Relaxed crystal structures

ICl3 (P-1), relaxed in r2SCAN+D4:
{"group": "P-1", "cell": {"a": 5.477, "b": 5.74, "c": 8.372, "alpha": 72.08, "beta": 78.45, "gamma": 81.38}, "sites": [["I", "2i", 0.182, 0.0013, 0.1856], ["Cl", "2i", 0.1291, 0.2895, 0.8621], ["Cl", "2i", 0.2144, 0.7285, 0.46], ["Cl", "2i", 0.4569, 0.274, 0.2046]]}

P2I3Cl11 (Cm), relaxed in r2SCAN+D4:
{"group": "Cm", "cell": {"a": 12.973, "b": 15.391, "c": 5.679, "beta": 89.59}, "sites": [["P", "4b", 0, 0.25, 0], ["I", "4b", 0.0686, 0.1325, 0.2416], ["I", "2a", 0.7674, 0, 0.3237], ["Cl", "4b", 0.939, 0.3445, 0.1925], ["Cl", "4b", 0.1063, 0.3038, 0.794], ["Cl", "4b", 0.8918, 0.2102, 0.7787], ["Cl", "4b", 0.7593, 0.1644, 0.329], ["Cl", "2a", 0.1392, 0, 0.5266], ["Cl", "2a", 0.4119, 0, 0.6268], ["Cl", "2a", 0.5711, 0, 0.503]]}

PICl6 (P1), relaxed in r2SCAN+D4:
{"group": "P1", "cell": {"a": 9.369, "b": 9.651, "c": 5.721, "alpha": 89.14, "beta": 91.09, "gamma": 93.71}, "sites": [["P", "1a", 0.7372, 0.2628, 0], ["P", "1a", 0.2376, 0.7545, -0.0214], ["I", "1a", 0.9147, 0.1764, 0.2685], ["I", "1a", 0.7311, 0.7594, 0.3293], ["Cl", "1a", 0.5818, 0.3349, 0.1847], ["Cl", "1a", 0.8085, 0.4137, 0.7846], ["Cl", "1a", 0.649, 0.119, 0.7884], ["Cl", "1a", 0.1653, 0.8962, 0.1766], ["Cl", "1a", 0.31, 0.6106, 0.1848], ["Cl", "1a", 0.3891, 0.8345, 0.778], ["Cl", "1a", 0.0872, 0.6762, 0.7684], ["Cl", "1a", 0.0925, 0.0758, 0.62], ["Cl", "1a", 0.2694, 0.2816, 0.6356], ["Cl", "1a", 0.4216, 0.4578, 0.6427], ["Cl", "1a", 0.5448, 0.9423, 0.3346], ["Cl", "1a", 0.9193, 0.5782, 0.3244]]}

PICl6 (P1), relaxed in PBE+D3:
{"group": "P1", "cell": {"a": 9.567, "b": 9.665, "c": 5.661, "alpha": 89.21, "beta": 91.28, "gamma": 93.93}, "sites": [["P", "1a", 0.7372, 0.2628, 0], ["P", "1a", 0.2404, 0.7539, -0.0258], ["I", "1a", 0.9146, 0.175, 0.2701], ["I", "1a", 0.7334, 0.7587, 0.3327], ["Cl", "1a", 0.585, 0.3357, 0.1897], ["Cl", "1a", 0.8065, 0.4154, 0.7805], ["Cl", "1a", 0.6475, 0.1188, 0.7834], ["Cl", "1a", 0.1699, 0.8976, 0.1757], ["Cl", "1a", 0.3126, 0.6104, 0.1869], ["Cl", "1a", 0.389, 0.8345, 0.7669], ["Cl", "1a", 0.0906, 0.6738, 0.7608], ["Cl", "1a", 0.0922, 0.0766, 0.6125], ["Cl", "1a", 0.2683, 0.2793, 0.6299], ["Cl", "1a", 0.4205, 0.4546, 0.6385], ["Cl", "1a", 0.5475, 0.9381, 0.3381], ["Cl", "1a", 0.9212, 0.581, 0.3286]]}

IOCl5 (Cm), relaxed in r2SCAN+D4:
{"group": "Cm", "cell": {"a": 7.433, "b": 8.165, "c": 7.751, "beta": 85.1}, "sites": [["I", "2a", 0, 0, 0], ["O", "2a", 0.1426, 0, 0.1711], ["Cl", "4b", 1.0008, 0.2999, 0.9942], ["Cl", "2a", 0.1866, 0, 0.7405], ["Cl", "2a", 0.8822, 0, 0.4265], ["Cl", "2a", 0.7016, 0, 0.6348]]}

IOCl5 (Cm), relaxed in HSE06+D3:
{"group": "Cm", "cell": {"a": 7.732, "b": 8.136, "c": 6.454, "beta": 93.53}, "sites": [["I", "2a", 0, 0, 0], ["O", "2a", 0.1554, 0, 0.209], ["Cl", "4b", 0.0035, 0.2961, 0.9758], ["Cl", "2a", 0.1448, 0, 0.6946], ["Cl", "2a", 0.7635, 0, 0.5007], ["Cl", "2a", 0.5087, 0, 0.4488]]}

IOCl5 (Cm), relaxed in r2SCAN+D4:
{"group": "Cm", "cell": {"a": 7.706, "b": 8.196, "c": 6.441, "beta": 94.04}, "sites": [["I", "2a", 0, 0, 0], ["O", "2a", 0.1614, 0, 0.2078], ["Cl", "4b", 0.0009, 0.2971, 0.9762], ["Cl", "2a", 0.1427, 0, 0.686], ["Cl", "2a", 0.7639, 0, 0.5111], ["Cl", "2a", 0.506, 0, 0.4512]]}
